Relaxed surfaces of K2C5O6H8 (C2/c)

Miller indices refer to the conventional cell with roughly a = 13.0 Å, b = 8.8 Å, c = 7.6 Å, beta = 96.0°. A slab's termination, or an adsorbate's site, needn't be the most stable one. Unless it was free, the lattice is the bulk crystal's, which may come from another functional.

A (11-2) slab (40 C, 64 H, 16 K and 48 O atoms), relaxed in r2SCAN+rVV10 with the first 66 atoms held:
168
Lattice="7.8517 0 0 -2.725 16.4568 0 0 0 29.1406" pbc="T T F"
O 5.376 9.699 12.171
H 2.038 0.959 12.34
C 4.005 0.999 12.345
H -0.169 5.411 12.274
C -1.303 9.252 12.333
H -0.271 2.361 12.371
H 4.077 8.912 12.612
C -0.496 4.465 12.718
H 6.262 4.489 12.663
O 0.75 0.158 12.788
K -1.518 12.352 12.841
K 3.594 4.166 12.923
O -1.119 8.045 12.91
O 3.195 8.474 12.854
C 2.572 12.054 13.046
O 1.326 16.361 12.977
H 3.666 12.03 13.101
H 5.85 7.606 13.153
C 3.379 7.266 13.431
H 2.347 14.158 13.393
C -1.929 15.519 13.419
H 0.038 15.56 13.424
H 2.245 11.107 13.49
O 4.552 6.82 13.593
O -0.732 14.98 13.739
O 2.329 6.663 13.768
H 0.95 13.204 13.832
O 4.918 14.86 13.785
C 2.042 13.213 13.853
H 1.038 4.341 14.21
C -0.053 4.392 14.158
K 6.307 0.913 14.491
H -0.164 6.482 14.533
H -0.421 3.467 14.608
K 0.96 9.035 14.649
H 6.228 5.608 14.931
C -0.532 5.557 14.983
C 2.5 13.192 15.288
H 3.592 13.201 15.308
O 4.937 3.285 15.372
O 5.274 11.425 15.401
O -0.376 11.545 15.356
O 2.715 3.129 15.548
C 3.888 2.682 15.709
H 4.504 10.845 15.717
C -1.381 10.886 15.722
H 2.195 12.248 15.747
H 2.297 15.298 15.65
H 1.416 2.342 15.988
H 0.876 14.375 16.039
C 1.97 14.351 16.094
O 0.535 1.904 16.231
K 3.673 5.782 16.218
O 3.216 10.044 16.164
O 4.071 1.474 16.286
K -1.792 14.053 16.299
C -0.089 5.484 16.423
O -1.335 9.79 16.353
H 3.189 1.036 16.529
H 1.005 5.459 16.478
C 0.718 0.696 16.808
H -0.314 7.587 16.77
C 3.262 8.949 16.795
H 5.229 8.99 16.8
H -0.416 4.537 16.867
O 1.891 0.249 16.969
H 3.036 10.675 7.189
H 1.269 1.993 7.639
H -0.061 3.269 7.659
C 0.629 2.645 8.226
C 2.893 10.437 8.235
K 1.077 5.939 8.297
H 2.955 9.397 8.532
O 2.91 0.018 8.956
O -0.168 8.367 8.988
H 1.499 11.824 9.003
H 3.11 12.395 9.016
O 5.104 0.414 9.134
O 5.471 8.348 9.069
C -1.209 7.708 9.206
C 2.536 11.472 9.198
C 1.385 16.116 9.174
H 4.698 7.733 9.267
H -0.993 15.623 9.43
H 7.354 1.384 9.471
O 3.383 6.87 9.52
O 1.625 14.829 9.521
C 0.224 2.219 9.579
K 3.639 2.529 9.62
O 6.639 6.48 9.551
H 0.768 14.309 9.576
K -1.478 10.839 9.65
O -0.519 13.349 9.791
O -1.835 15.177 9.803
H -0.193 4.299 10.031
H 1.064 1.753 10.109
C 3.43 5.766 10.147
H 5.395 5.755 10.065
C -1.643 13.879 10.06
H 6.336 3.221 10.411
C -0.429 3.315 10.442
O 4.615 5.194 10.414
O 2.415 5.131 10.533
O 5.243 13.254 10.576
C 2.655 11.069 10.664
H 2.084 10.152 10.842
H 3.698 10.839 10.892
H 2.543 13.121 11.204
K 3.724 15.633 11.164
K 1.124 7.566 11.309
H 1.072 12.245 11.502
C 2.161 12.171 11.586
C 0.025 3.299 11.893
H 1.118 3.313 11.91
O 2.802 1.535 12.017
O 4.996 1.706 12.044
O -0.252 9.863 12.018
O 7.518 0.085 17.122
O 2.27 8.242 17.097
O 4.465 8.413 17.124
C -0.61 6.649 17.247
H 6.149 6.636 17.23
C 2.381 14.234 17.554
H 3.47 14.16 17.638
K 6.143 2.382 17.832
H 1.999 13.284 17.937
K 0.818 10.772 17.977
H 0.844 15.566 18.248
H 2.458 16.253 18.299
C 1.887 15.336 18.476
O 4.852 4.817 18.608
O -0.701 13.151 18.565
O 2.652 4.755 18.726
C -0.156 6.633 18.699
H 0.931 6.727 18.73
C 3.837 4.182 18.994
H 6.203 8.195 19.031
H 1.872 4.193 19.075
H -0.392 5.649 19.11
C -1.667 12.526 19.081
O -1.474 11.228 19.338
O 5.061 13.056 19.349
K 3.628 7.419 19.521
K -1.832 15.566 19.491
O 3.884 3.079 19.62
O 0.627 3.468 19.59
C -0.809 7.729 19.561
O 2.917 11.576 19.62
H 3.774 12.096 19.564
H -0.087 8.564 19.669
H 5.535 10.783 19.711
C 0.624 2.241 19.935
H 2.568 2.215 19.874
C 2.006 14.933 19.943
O 2.163 9.534 20.007
C 3.157 10.289 19.966
O 1.796 1.6 20.072
H 1.432 14.01 20.125
H 3.043 14.581 20.137
O 7.434 1.582 20.153
O 4.357 9.93 20.185
H 4.312 0.551 20.609
K 6.189 4.009 20.843
C 6.638 7.304 20.915
C 1.649 15.968 20.905
H -0.524 6.68 21.482
H 5.998 7.955 21.502
H 1.505 15.73 21.952

A (10-1) slab (40 C, 64 H, 16 K and 48 O atoms), relaxed in r2SCAN+rVV10 with the first 68 atoms held:
168
Lattice="9.0285 0 0 0 15.0945 0 0 0 28.7758" pbc="T T F"
C 8.621 7.506 11.982
C 4.922 15.053 11.982
H 5.606 0.687 12.427
H 5.6 6.878 12.418
H 7.937 8.234 12.427
H 7.943 14.425 12.418
K 6.72 3.326 12.531
K 2.206 3.496 12.523
K 6.822 10.873 12.531
K 2.308 11.044 12.523
H 1.091 6.135 12.628
H 3.428 7.491 12.637
H 3.423 13.682 12.628
H 1.086 15.039 12.637
O 1.183 0.827 13.126
C 0.407 6.863 13.073
O 3.331 8.374 13.126
C 4.107 14.411 13.073
O 7.952 0.717 13.178
O 5.591 8.265 13.178
H 3.477 0.079 13.537
C 9.012 1.344 13.468
H 1.037 7.626 13.537
C 4.531 8.892 13.468
H 7.922 5.462 13.663
H 5.621 13.009 13.663
O 0.022 2.445 14.073
C 8.589 6.196 14.128
O 4.492 9.992 14.073
C 4.953 13.743 14.128
O 4.492 2.4 14.183
O 0.022 9.947 14.183
H 7.922 6.93 14.593
H 5.621 14.477 14.593
H 1.037 4.766 14.719
H 3.477 12.313 14.719
C 4.531 3.5 14.788
C 9.012 11.048 14.788
O 3.331 4.018 15.129
O 5.591 4.128 15.078
O 1.183 11.565 15.129
O 7.952 11.675 15.078
C 0.407 5.529 15.183
C 4.107 13.076 15.183
H 3.428 4.901 15.619
H 1.091 6.257 15.628
H 1.086 12.448 15.619
H 3.423 13.804 15.628
K 2.308 1.348 15.733
K 6.822 1.519 15.725
K 2.206 8.896 15.733
K 6.72 9.066 15.725
H 7.937 4.158 15.829
H 5.6 5.514 15.838
H 5.606 11.705 15.829
H 7.943 13.061 15.838
C 8.621 4.886 16.274
O 5.698 6.397 16.328
C 4.922 12.433 16.274
O 7.845 13.944 16.328
O 3.438 6.287 16.379
O 1.077 13.834 16.379
H 7.992 5.649 16.739
C 4.497 6.914 16.67
H 5.551 13.196 16.739
C 0.017 14.461 16.67
H 1.106 3.485 16.864
H 3.408 11.032 16.864
H 4.605 2.54 7.996
H 8.937 10.088 7.996
H 3.158 1.456 8.416
O 4.577 5.983 8.352
H 1.356 9.003 8.416
O 8.966 13.531 8.352
C 4.129 1.852 8.685
C 0.385 9.399 8.685
C 4.543 7.132 8.843
C 9 14.679 8.843
O 1.198 0.129 9.001
O 3.316 7.676 9.001
O 7.982 0.239 9.229
O 5.561 7.786 9.229
K 2.494 4.876 9.431
K 2.02 12.423 9.431
H 5.665 0.619 9.454
H 1.124 1.013 9.463
K 6.784 5.277 9.526
H 7.878 8.166 9.454
H 3.391 8.56 9.463
K 6.758 12.824 9.526
H 8 1.645 9.703
H 5.543 9.192 9.703
C 4.881 1.313 9.822
C 8.661 8.86 9.822
O 7.892 2.623 10.039
O 5.651 10.17 10.039
O 1.116 2.513 10.147
O 3.398 10.06 10.147
H 5.481 2.112 10.275
C 0.056 3.173 10.336
H 8.061 9.66 10.275
C 4.458 10.72 10.336
H 1.087 7.39 10.435
H 3.427 14.937 10.435
O 0.02 4.349 10.796
O 4.494 11.896 10.796
C 4.065 0.604 10.898
C 0.449 8.151 10.898
O 4.552 4.266 11.191
O 8.99 11.813 11.191
H 3.368 1.316 11.35
H 1.146 8.863 11.35
H 7.981 6.745 11.526
H 5.562 14.292 11.526
C 4.505 5.415 11.705
C 0.009 12.963 11.705
O 3.443 6.055 11.937
O 1.072 13.602 11.937
O 5.702 5.959 12.002
O 7.841 13.507 12.002
O 9.013 0.491 17.233
O 4.529 8.038 17.233
C 0.437 4.21 17.343
C 4.077 11.757 17.343
O 4.578 0.428 17.441
O 8.964 7.975 17.441
H 1.111 4.939 17.805
H 3.403 12.486 17.805
C 4.479 1.586 17.934
H 7.967 2.797 17.922
C 0.035 9.133 17.934
H 5.576 10.345 17.922
O 3.38 2.165 18.179
O 5.638 2.208 18.2
O 1.134 9.712 18.179
O 7.904 9.755 18.2
C 8.602 3.543 18.4
C 4.941 11.091 18.4
H 5.498 3.165 18.589
H 8.045 10.712 18.589
H 7.91 4.275 18.831
K 2.285 7.173 18.774
H 5.633 11.822 18.831
K 2.229 14.72 18.774
H 3.337 3.666 18.885
K 6.611 7.222 18.895
H 1.177 11.213 18.885
K 6.932 14.77 18.895
H 1.067 2.155 19.117
O 5.487 4.531 19.145
H 3.447 9.703 19.117
O 8.055 12.078 19.145
O 3.233 4.554 19.33
O 1.281 12.101 19.33
C 0.331 2.85 19.534
C 4.44 5.146 19.508
C 4.183 10.397 19.534
C 0.075 12.694 19.508
H 0.953 3.612 20.045
O 4.413 6.297 19.993
H 3.561 11.16 20.045
O 0.101 13.844 19.993
C 8.475 2.181 20.495
C 5.068 9.728 20.495
H 7.523 2.633 20.75
H 6.02 10.18 20.75
H 8.802 1.318 21.062
H 4.741 8.865 21.062
